Relaxed surfaces of Rb5N18Ti12 (P2/m)

Miller indices refer to the conventional cell with roughly a = 15.7 Å, b = 3.1 Å, c = 9.2 Å, beta = 85.0°. A slab's termination, or an adsorbate's site, needn't be the most stable one. Unless it was free, the lattice is the bulk crystal's, which may come from another functional.

A (201) slab (72 N, 20 Rb and 48 Ti atoms), relaxed in r2SCAN with the first 46 atoms held:
140
Lattice="6.1361 0 0 0 23.103 0 0 0 28.3594" pbc="T T F"
Rb 0 19.353 12.766
Rb 3.068 19.353 12.766
Ti 0 0.112 12.976
Ti 3.068 0.112 12.976
N 1.534 1.715 13.076
N 4.602 1.715 13.076
N 1.534 4.581 13.141
N 4.602 4.581 13.141
Ti 1.534 11.838 13.108
Ti 4.602 11.838 13.108
N 0 16.23 13.069
N 3.068 16.23 13.069
N 1.534 21.952 13.116
N 4.602 21.952 13.116
Ti 0 3.338 13.215
Ti 3.068 3.338 13.215
N 0 10.604 13.22
N 3.068 10.604 13.22
N 0 13.424 13.211
N 3.068 13.424 13.211
Ti 1.534 15.005 13.271
Ti 4.602 15.005 13.271
Rb 0 6.775 14.18
Rb 3.068 6.775 14.18
N 0 0.126 15.149
N 3.068 0.126 15.149
N 0 2.946 15.139
N 3.068 2.946 15.139
Ti 0 10.211 15.145
Ti 3.068 10.211 15.145
Ti 1.534 21.648 15.088
Ti 4.602 21.648 15.088
N 1.534 8.969 15.218
N 4.602 8.969 15.218
N 1.534 14.701 15.243
N 4.602 14.701 15.243
Ti 1.534 1.712 15.251
Ti 4.602 1.712 15.251
N 1.534 11.835 15.283
N 4.602 11.835 15.283
N 0 20.423 15.291
N 3.068 20.423 15.291
Ti 0 13.438 15.384
Ti 3.068 13.438 15.384
Rb 0 17.3 15.594
Rb 3.068 17.3 15.594
Rb 3.068 9.065 6.999
Rb 0 0.547 7.549
N 3.068 17.738 8.091
N 3.068 16.425 8.713
N 0 19.195 8.711
N 1.551 7.707 8.787
N 4.586 7.707 8.787
Rb 0 10.856 8.795
N 0 16.445 8.916
N 1.523 2.235 9.015
N 4.613 2.235 9.015
N 0 13.725 9.028
Ti 1.342 17.908 8.995
Ti 4.794 17.908 8.995
N 1.536 4.967 9.129
N 4.6 4.967 9.129
N 3.068 13.711 9.06
Ti 1.534 14.884 9.105
Ti 4.602 14.884 9.105
Ti 3.068 3.496 9.187
Ti 0 3.58 9.213
Ti 3.068 6.584 9.209
Ti 0 6.654 9.157
Rb 1.535 21.367 10.164
Rb 4.601 21.367 10.164
Ti 1.54 1.7 10.887
Ti 4.596 1.7 10.887
N 1.539 17.79 10.906
N 4.598 17.79 10.906
N 0 0.46 10.996
N 3.068 0.47 11.024
Ti 3.068 13.229 10.969
Ti 0 13.296 11.043
N 1.533 14.973 11.033
N 4.603 14.973 11.033
N 0 3.41 11.08
N 3.068 3.367 11.067
N 3.068 6.343 11.15
N 0 6.356 11.137
N 1.51 12.113 11.13
N 4.626 12.113 11.13
Ti 0 16.527 11.197
Ti 3.068 16.56 11.173
Ti 1.524 5.113 11.264
Ti 4.612 5.113 11.264
Rb 1.545 8.899 11.478
Rb 4.591 8.899 11.478
Rb 1.523 4.651 16.882
Rb 4.613 4.651 16.882
Ti 1.544 8.437 17.095
Ti 4.592 8.437 17.095
N 1.558 1.437 17.23
N 4.578 1.437 17.23
N 0 7.207 17.209
N 3.068 7.194 17.222
Ti 0 20.093 17.187
Ti 3.068 20.125 17.162
Ti 3.068 0.254 17.317
N 3.068 10.139 17.28
N 0 10.183 17.292
N 0 13.08 17.335
N 1.535 21.679 17.326
N 4.601 21.679 17.326
Ti 0 0.32 17.39
N 3.068 13.09 17.363
Ti 1.528 11.85 17.472
Ti 4.608 11.85 17.472
N 1.529 18.863 17.454
N 4.607 18.863 17.454
Rb 1.533 15.286 18.195
Rb 4.603 15.286 18.195
Ti 0 6.966 19.15
Ti 3.068 9.97 19.147
Ti 3.068 6.896 19.202
N 1.532 8.583 19.231
N 4.604 8.583 19.231
Ti 0 10.054 19.172
N 1.545 11.314 19.344
N 4.591 11.314 19.344
Ti 1.534 21.768 19.255
Ti 4.602 21.768 19.255
N 0 22.942 19.3
N 3.068 22.927 19.331
Ti 1.726 18.745 19.364
Ti 4.41 18.745 19.364
N 3.068 20.208 19.443
Rb 3.068 2.694 19.565
N 1.517 5.842 19.572
N 4.619 5.842 19.572
N 3.068 17.458 19.649
N 0 20.228 19.646
N 0 18.914 20.268
Rb 3.068 13.002 20.81
Rb 0 4.485 21.361

A (001) slab (36 N, 10 Rb and 24 Ti atoms), relaxed in r2SCAN with the first 41 atoms held:
70
Lattice="3.068 0 0 0 15.7004 0 0 0 34.3595" pbc="T T F"
N 0 10.064 12.493
N 1.534 12.676 12.493
N 1.534 7.439 12.596
N 0 15.29 12.596
N 1.534 2.203 12.7
N 0 4.815 12.7
Ti 1.534 10.948 13.814
Ti 0 8.344 13.866
Ti 0 13.554 13.865
Ti 1.534 0.47 13.968
Ti 0 3.099 14.033
Ti 1.534 5.729 13.991
N 1.534 9.225 14.744
N 0 11.788 14.725
N 0 6.634 14.84
N 1.534 14.368 14.807
N 0 1.302 14.915
N 1.534 3.979 14.949
Rb 0 8.776 17.134
Rb 1.534 11.87 17.117
Rb 1.534 2.188 17.243
Rb 0 5.282 17.226
Rb 0 14.879 17.18
N 1.534 10.079 19.41
N 0 12.755 19.444
N 0 7.423 19.52
N 0 2.27 19.635
N 1.534 4.833 19.615
N 1.534 15.39 19.553
Ti 0 10.959 20.327
Ti 1.534 8.329 20.369
Ti 1.534 13.587 20.391
Ti 0 0.504 20.494
Ti 1.534 3.11 20.546
Ti 0 5.714 20.494
N 0 9.243 21.66
N 1.534 11.854 21.66
N 1.534 6.618 21.763
N 0 14.468 21.763
N 1.534 1.382 21.867
N 0 3.994 21.867
Rb 0 9.485 8.181
Rb 1.534 13.123 8.168
Rb 0 1.752 8.261
N 1.534 10.91 10.189
N 0 13.575 10.306
N 1.534 0.512 10.38
N 1.534 5.646 10.442
N 0 8.274 10.38
N 0 3.062 10.484
Ti 0 11.765 11.157
Ti 1.534 14.436 11.242
Ti 1.534 3.94 11.333
Ti 0 6.498 11.252
Ti 1.534 9.108 11.264
Ti 0 1.329 11.388
Ti 1.534 10.132 23.038
Ti 1.534 4.919 23.11
Ti 0 7.541 23.112
Ti 0 12.715 23.07
Ti 1.534 15.339 23.055
Ti 0 2.248 23.255
N 1.534 8.393 23.9
N 0 10.986 23.866
N 1.534 13.586 23.937
N 0 5.761 23.992
N 0 0.457 24.066
N 1.534 3.155 24.128
Rb 0 4.303 26.154
Rb 1.534 14.958 26.16

A (100) slab (36 N, 10 Rb and 24 Ti atoms), relaxed in r2SCAN with the first 30 atoms held:
70
Lattice="6.1361 0 0 3.068 9.2037 0 0 0 31.5377" pbc="T T F"
N 4.602 6.554 12.532
N 7.67 6.554 12.532
N 3.068 4.239 13.164
N 6.136 4.239 13.164
N 1.534 1.921 13.799
N 4.602 1.921 13.799
Rb 3.068 8.705 14.033
Rb 6.136 8.705 14.033
Ti 4.602 5.443 14.189
Ti 7.67 5.443 14.189
Ti 3.068 2.718 14.755
Ti 6.136 2.718 14.755
N 3.068 6.208 15.167
N 6.136 6.208 15.167
N 1.534 3.901 15.769
N 4.602 3.901 15.769
N 3.068 1.595 16.37
N 6.136 1.595 16.37
Ti 3.068 5.085 16.783
Ti 6.136 5.085 16.783
Ti 1.534 2.36 17.348
Ti 4.602 2.36 17.348
Rb 3.068 8.301 17.505
Rb 6.136 8.301 17.505
N 4.602 5.881 17.739
N 7.67 5.881 17.739
N 3.068 3.564 18.374
N 6.136 3.564 18.374
N 1.534 1.249 19.006
N 4.602 1.249 19.006
Rb 6.136 3.488 6.417
N 3.068 4.84 8.077
N 1.465 2.403 8.629
N 4.671 2.403 8.629
N 6.136 6.427 8.643
Ti 4.446 5.69 9.079
Ti 7.826 5.69 9.079
Ti 3.068 3.104 9.267
Ti 6.136 3.013 9.648
N 3.068 6.751 9.902
Rb 4.628 9.088 9.985
Rb 7.644 9.088 9.985
N 4.675 4.493 10.589
N 7.597 4.493 10.589
N 3.068 2.135 11.182
N 6.136 2.034 11.257
Ti 3.068 5.75 11.663
Ti 6.136 5.514 11.757
Ti 1.593 2.886 12.122
Ti 4.543 2.886 12.122
Ti 4.636 4.912 19.413
Ti 7.636 4.912 19.413
Ti 3.068 2.267 19.804
Ti 6.136 2.072 19.866
N 6.136 5.684 20.313
N 3.068 5.756 20.299
N 1.589 3.329 20.945
N 4.548 3.329 20.945
Rb 4.629 7.95 21.462
Rb 7.643 7.95 21.462
N 6.136 1.068 21.608
Ti 3.068 4.835 21.976
Ti 6.136 4.698 22.117
Ti 1.383 2.106 22.438
Ti 4.753 2.106 22.438
N 3.068 1.248 22.641
N 4.592 5.444 22.883
N 7.68 5.444 22.883
N 6.136 2.94 23.455
Rb 6.136 5.066 25.269

A (101) slab (72 N, 20 Rb and 48 Ti atoms), relaxed in r2SCAN:
140
Lattice="6.1361 0 0 0 17.4762 0 0 0 32.3709" pbc="T T F"
Rb 1.514 6.6 6.822
N 4.582 14.855 7.801
N 1.514 13.1 7.954
Rb 4.584 3.492 8.487
N 0 8.135 8.473
N 3.029 8.135 8.473
Ti 0.138 14.39 8.478
Ti 2.889 14.39 8.479
N 1.513 15.679 8.807
Ti 1.514 9.236 9.086
Ti 4.582 9.19 9.075
Rb 1.516 1.652 9.455
N 3.067 10.634 9.521
N 6.097 10.633 9.521
Ti 1.514 12.2 9.626
N 1.514 5.779 9.658
N 4.582 5.788 9.715
Ti 3.063 6.906 10.055
Ti 6.101 6.906 10.055
Ti 4.582 12.026 10.106
N 3.087 13.349 10.107
N 6.078 13.348 10.106
N 4.582 8.414 10.794
N 1.514 8.507 10.829
N 3.059 3.483 10.985
N 6.105 3.483 10.985
Rb 3.073 16.506 11.077
Rb 6.088 16.509 11.074
Ti 1.514 4.675 11.329
Ti 4.582 4.693 11.437
Ti 0.044 10.003 11.577
Ti 2.985 10.003 11.577
N 4.582 11.234 11.825
N 3.038 6.161 12.049
N 6.127 6.161 12.049
N 1.514 11.132 11.954
N 1.514 1.175 12.329
N 4.582 1.178 12.371
Ti 3.049 2.401 12.647
Ti 6.115 2.401 12.647
Ti 1.514 7.616 12.81
Ti 4.582 7.643 12.793
Rb 3.034 13.523 12.905
Rb 6.131 13.524 12.904
N 3.053 8.825 13.188
N 6.112 8.825 13.188
N 1.514 3.869 13.325
N 4.582 3.882 13.33
N 3.046 16.455 13.84
N 6.118 16.455 13.839
Ti 1.514 0.187 14.099
Ti 4.582 0.205 14.103
Ti 3.047 5.338 14.05
Ti 6.118 5.338 14.05
N 1.514 6.528 14.434
N 4.582 6.522 14.429
N 3.048 1.646 14.711
N 6.116 1.645 14.711
Rb 4.583 10.899 14.691
Rb 1.515 10.82 14.762
Ti 1.514 3.084 15.348
N 1.514 14.302 15.295
N 4.582 14.3 15.295
Ti 4.582 3.085 15.367
Ti 3.051 15.511 15.571
Ti 6.113 15.511 15.571
N 3.047 4.276 15.681
N 6.117 4.276 15.681
Rb 3.048 8.218 16.186
Rb 6.116 8.218 16.185
N 1.514 16.96 16.18
N 4.582 16.952 16.191
N 3.049 12.16 16.69
N 6.115 12.16 16.69
Ti 3.045 0.925 16.8
Ti 6.119 0.925 16.799
Ti 1.514 13.352 17.004
Ti 4.582 13.353 17.023
N 1.514 2.136 17.076
N 4.582 2.135 17.075
Rb 4.583 5.617 17.609
Rb 1.515 5.538 17.68
N 3.048 14.791 17.66
N 6.116 14.791 17.66
N 1.514 9.915 17.942
N 4.582 9.909 17.937
Ti 3.049 11.098 18.321
Ti 6.115 11.098 18.321
Ti 1.514 16.231 18.268
Ti 4.582 16.249 18.272
N 3.05 17.457 18.532
N 6.114 17.457 18.531
N 1.514 12.554 19.041
N 4.582 12.567 19.046
N 3.044 7.611 19.182
N 6.121 7.611 19.182
Rb 3.063 2.912 19.467
Rb 6.102 2.914 19.466
Ti 1.514 8.794 19.578
Ti 4.582 8.821 19.561
Ti 3.047 14.036 19.724
Ti 6.117 14.036 19.724
N 1.514 15.258 20
N 4.582 15.261 20.042
N 3.059 10.275 20.322
N 6.106 10.275 20.322
N 4.582 5.305 20.417
N 1.514 5.202 20.546
Ti 3.112 6.434 20.794
Ti 6.053 6.434 20.794
Ti 1.514 11.744 20.934
Ti 4.582 11.761 21.042
Rb 0.005 17.407 21.294
Rb 3.02 17.404 21.296
N 3.037 12.954 21.386
N 6.127 12.953 21.386
N 4.582 7.929 21.542
N 1.514 8.022 21.577
N 0.018 3.088 22.264
N 3.01 3.088 22.265
Ti 1.514 4.41 22.265
Ti 3.033 9.531 22.316
Ti 6.131 9.531 22.316
Ti 4.582 4.237 22.745
N 1.514 10.648 22.656
N 4.582 10.658 22.713
N 3.029 5.803 22.85
N 6.135 5.803 22.85
Rb 4.584 14.784 22.916
Ti 1.514 7.246 23.296
Ti 4.582 7.2 23.285
N 4.581 0.757 23.564
Ti 3.206 2.047 23.892
Ti 5.957 2.047 23.892
N 3.068 8.302 23.897
N 6.097 8.301 23.897
Rb 1.516 12.944 23.883
N 4.582 3.337 24.417
N 1.514 1.581 24.57
Rb 4.582 9.836 25.549

A (11-1) slab (72 N, 20 Rb and 48 Ti atoms), relaxed in r2SCAN with the first 57 atoms held:
140
Lattice="9.7016 0 0 0.359 15.9933 0 0 0 27.5739" pbc="T T F"
N 1.059 5.571 11.76
Ti 2.112 7.265 11.756
N 1.447 13.523 11.841
Ti 2.408 15.235 11.801
N 3.395 0.916 11.901
N 3.575 8.912 11.901
Ti 4.742 2.589 12.001
N 5.703 4.301 11.962
Ti 5.037 10.559 12.047
N 6.091 12.253 12.043
Rb 8.234 7.202 12.203
Rb 8.41 13.959 12.467
Ti 1.689 2.113 12.716
N 0.902 8.476 12.737
Ti 1.967 10.131 12.746
N 0.744 0.365 12.769
N 3.034 3.784 12.817
Ti 4.428 5.449 12.935
N 5.454 7.117 12.927
N 3.41 11.787 12.882
Ti 4.815 13.44 13.007
N 5.8 15.181 12.969
Rb 7.761 1.221 13.324
Ti 1.365 4.995 13.642
N 0.379 3.253 13.679
N 0.726 11.317 13.722
Ti 1.751 12.986 13.714
N 2.77 6.648 13.766
N 3.146 14.651 13.832
Ti 4.132 0.329 13.932
N 5.077 2.076 13.879
Ti 4.213 8.304 13.903
N 5.278 9.958 13.911
Rb 7.471 4.476 14.181
Rb 7.647 11.233 14.446
N 9.79 6.182 14.606
Ti 1.142 7.876 14.602
Ti 1.438 15.845 14.647
N 2.425 1.526 14.747
N 2.605 9.522 14.747
N 0.477 14.133 14.687
Ti 3.771 3.2 14.847
N 4.733 4.912 14.808
Ti 4.067 11.169 14.893
N 5.121 12.863 14.889
Rb 7.264 7.812 15.049
Rb 7.44 14.569 15.313
N 9.475 0.975 15.615
Ti 0.718 2.723 15.562
N 9.633 9.086 15.583
Ti 0.997 10.741 15.591
N 2.064 4.394 15.663
N 2.44 12.397 15.728
Ti 3.458 6.059 15.781
N 4.483 7.727 15.773
N 4.83 15.792 15.815
Ti 3.845 14.05 15.853
Rb 7.252 10.971 6.389
Rb 9.523 3.433 7.747
N 6.732 8.772 7.867
N 2.377 2.347 7.952
N 4.531 5.602 8.098
Ti 3.292 3.962 8.23
Ti 5.741 7.244 8.326
Rb 9.167 7.271 8.732
N 2.606 13.075 8.92
N 6.613 3.484 9.002
N 1.97 5.016 8.967
Rb 9.514 13.261 8.999
N 4.334 0.359 9.131
N 6.907 11.592 9.097
Ti 3.128 6.618 9.24
N 4.431 8.271 9.201
Ti 3.436 14.739 9.185
Ti 5.484 1.974 9.333
Ti 5.937 9.957 9.277
Ti 2.609 1.571 9.655
N 4.029 3.204 9.931
Ti 5.567 4.761 9.944
N 6.459 6.531 9.943
N 1.857 7.897 9.915
N 2.079 15.773 9.873
Rb 8.786 0.576 10.07
Ti 3.011 9.503 10.14
N 4.368 11.059 10.105
Ti 5.905 12.758 10.2
N 6.827 14.451 10.221
Ti 2.779 12.384 10.663
N 1.344 2.665 10.827
N 1.738 10.711 10.838
Ti 2.248 4.357 10.909
N 4.115 14.079 10.914
N 6.064 1.473 10.999
N 3.708 6.064 10.955
Ti 5.575 15.592 11.001
Rb 8.51 3.881 11.115
Ti 5.261 7.683 11.114
N 6.304 9.319 11.069
Rb 8.753 10.638 11.228
Rb 6.71 1.821 16.382
Ti 0.667 13.596 16.501
N 9.093 3.859 16.556
Ti 0.296 5.736 16.576
N 9.394 11.95 16.552
N 2.208 15.233 16.632
Ti 3.239 0.966 16.669
N 4.1 2.667 16.745
N 1.81 7.229 16.688
N 4.276 10.607 16.804
Ti 3.247 8.903 16.95
N 8.774 6.9 17.338
Rb 6.433 5.164 17.413
Ti 9.749 8.569 17.399
N 1.644 10.242 17.539
Ti 2.961 11.81 17.491
Ti 9.613 0.554 17.626
N 1.414 2.113 17.626
N 9.147 14.75 17.622
N 3.753 5.486 17.699
Rb 6.583 11.757 17.749
N 4.115 13.46 17.723
Ti 2.825 3.752 17.877
Ti 9.665 3.35 18.225
N 1.133 4.959 18.422
Ti 2.461 6.564 18.415
N 8.714 9.744 18.41
Ti 9.729 11.316 18.37
N 1.511 13.049 18.44
Ti 2.767 14.703 18.355
N 3.517 0.364 18.632
N 8.54 1.821 18.552
N 3.417 8.165 18.665
Rb 6.381 14.889 18.895
Rb 6.331 8.354 19.021
Ti 9.838 14.061 19.266
Ti 2.156 1.38 19.351
N 1.317 15.73 19.451
N 3.011 3.012 19.626
N 8.794 12.579 19.585
Rb 5.619 2.322 19.864

A (100) slab (36 N, 10 Rb and 24 Ti atoms), relaxed in r2SCAN with the first 30 atoms held:
70
Lattice="6.1361 0 0 0 9.2037 0 0 0 31.5377" pbc="T T F"
N 1.534 2.65 12.532
N 4.602 2.65 12.532
N 0 4.965 13.164
N 3.068 4.965 13.164
N 1.534 7.283 13.799
N 4.602 7.283 13.799
Rb 0 0.499 14.033
Rb 3.068 0.499 14.033
Ti 1.534 3.761 14.189
Ti 4.602 3.761 14.189
Ti 0 6.486 14.755
Ti 3.068 6.486 14.755
N 0 2.996 15.167
N 3.068 2.996 15.167
N 1.534 5.302 15.769
N 4.602 5.302 15.769
N 0 7.609 16.37
N 3.068 7.609 16.37
Ti 0 4.119 16.783
Ti 3.068 4.119 16.783
Ti 1.534 6.844 17.348
Ti 4.602 6.844 17.348
Rb 0 0.902 17.505
Rb 3.068 0.902 17.505
N 1.534 3.322 17.739
N 4.602 3.322 17.739
N 0 5.64 18.374
N 3.068 5.64 18.374
N 1.534 7.955 19.006
N 4.602 7.955 19.006
Rb 0 6.447 6.266
N 0 4.333 8.08
N 1.545 6.839 8.653
N 4.591 6.839 8.653
N 3.068 2.647 8.909
Ti 1.382 3.506 9.101
Ti 4.754 3.506 9.101
Ti 0 6.101 9.423
Ti 3.068 6.228 9.562
N 0 2.469 9.932
Rb 1.548 0.144 10.068
Rb 4.588 0.144 10.068
N 1.587 4.731 10.595
N 4.549 4.731 10.595
N 0 7.089 11.223
N 3.068 7.151 11.239
Ti 0 3.473 11.673
Ti 3.068 3.666 11.733
Ti 1.5 6.313 12.124
Ti 4.636 6.313 12.124
Ti 1.568 4.292 19.414
Ti 4.568 4.292 19.414
Ti 0 6.939 19.805
Ti 3.068 7.132 19.865
N 0 3.454 20.299
N 3.068 3.516 20.315
N 1.481 5.874 20.943
N 4.655 5.874 20.943
Rb 1.52 1.257 21.47
Rb 4.616 1.257 21.47
N 3.068 8.136 21.605
Ti 0 4.377 21.976
Ti 3.068 4.504 22.115
Ti 1.686 7.099 22.436
Ti 4.45 7.099 22.436
N 0 7.957 22.629
N 1.523 3.766 22.884
N 4.613 3.766 22.884
N 3.068 6.272 23.458
Rb 3.068 4.158 25.272

A (301) slab (54 N, 15 Rb and 36 Ti atoms), relaxed in r2SCAN with the first 35 atoms held:
105
Lattice="3.068 0 0 0 30.5204 0 0 0 29.1126" pbc="T T F"
N 0 10.124 12.666
N 0 20.159 12.688
N 0 30.496 12.787
Rb 1.534 2.456 12.999
Ti 1.534 18.973 13.05
Ti 1.534 8.966 13.114
Ti 1.534 29.281 13.126
N 0 17.4 13.273
N 0 27.663 13.325
N 0 7.406 13.377
Ti 1.534 15.84 13.537
Ti 1.534 26.045 13.524
Ti 1.534 5.833 13.601
Rb 1.534 22.35 13.652
N 0 24.831 13.863
N 0 4.648 13.962
N 0 14.682 13.985
Rb 0 11.687 14.919
N 1.534 19.065 15.006
N 1.534 9.071 15.106
N 1.534 29.256 15.114
Ti 0 17.891 15.418
Ti 0 28.054 15.44
Ti 0 7.863 15.502
N 1.534 26.436 15.635
Rb 0 1.095 15.683
N 1.534 6.273 15.73
N 1.534 16.355 15.683
Ti 0 4.656 15.926
Ti 0 14.819 15.947
Ti 0 24.847 15.864
N 1.534 3.454 16.252
N 1.534 23.639 16.26
N 1.534 13.645 16.36
Rb 0 21.023 16.447
Rb 1.534 24.979 7.678
N 0 1.813 7.79
N 0 12.249 7.996
Rb 1.534 14.723 8.055
N 0 22.56 8.121
Ti 1.534 0.91 8.37
Ti 1.534 11.171 8.421
Ti 1.534 21.46 8.513
N 0 9.544 8.66
N 0 19.791 8.687
N 0 29.852 8.743
Ti 1.534 18.373 9.042
Ti 1.534 8.145 9.08
N 0 17.074 9.12
Ti 1.534 28.501 9.136
N 0 6.917 9.247
N 0 27.212 9.205
Rb 0 4.05 9.406
N 1.534 11.245 10.341
N 1.534 1.164 10.358
N 1.534 21.465 10.463
Ti 0 0.033 10.793
Ti 0 10.111 10.759
Ti 0 20.28 10.786
Rb 0 23.821 10.799
N 1.534 18.598 10.913
N 1.534 8.482 10.965
N 1.534 28.844 11.002
Ti 0 16.914 11.113
Ti 0 6.857 11.241
Ti 0 27.196 11.236
Rb 0 13.326 11.445
N 1.534 15.779 11.506
N 1.534 5.718 11.609
N 1.534 26.059 11.553
N 0 18.043 17.424
N 0 28.076 17.409
N 0 7.837 17.527
Ti 1.534 16.931 17.843
Ti 1.534 26.945 17.761
Ti 1.534 6.698 17.875
Rb 1.534 10.199 17.953
N 0 25.337 18.023
N 0 5.003 18.062
N 0 15.258 18.086
Ti 1.534 3.326 18.186
Ti 1.534 23.669 18.247
Ti 1.534 13.597 18.253
Rb 1.534 30.211 18.387
N 0 2.125 18.511
N 0 12.44 18.615
N 0 22.568 18.687
N 1.534 16.813 19.832
N 1.534 26.988 19.795
Ti 0 5.236 19.935
N 1.534 6.534 19.879
Ti 0 25.688 19.898
Ti 0 15.528 19.958
N 1.534 3.808 20.276
N 1.534 24.341 20.324
N 1.534 14.126 20.353
Rb 0 19.301 20.368
Ti 0 2.152 20.472
Ti 0 12.448 20.543
Ti 0 22.716 20.641
N 1.534 1.059 20.903
N 1.534 11.347 20.915
Rb 0 8.859 21.099
N 1.534 21.727 21.142
Rb 0 29.201 21.48
